Relaxed crystal structures

HfMo2O8 (P-31c), relaxed in r2SCAN+rVV10:
{"group": "P-31c", "cell": {"a": 10.069, "c": 11.401}, "sites": [["Hf", "2b", 0, 0, 0], ["Hf", "4f", "1/3", "2/3", 0.0296], ["Mo", "12i", 0.0166, 0.3429, 0.6529], ["O", "12i", 0.0052, 0.1693, 0.1047], ["O", "12i", 0.0514, 0.3643, 0.8001], ["O", "12i", 0.1634, 0.4966, 0.1307], ["O", "12i", 0.1618, 0.5008, 0.5721]]}
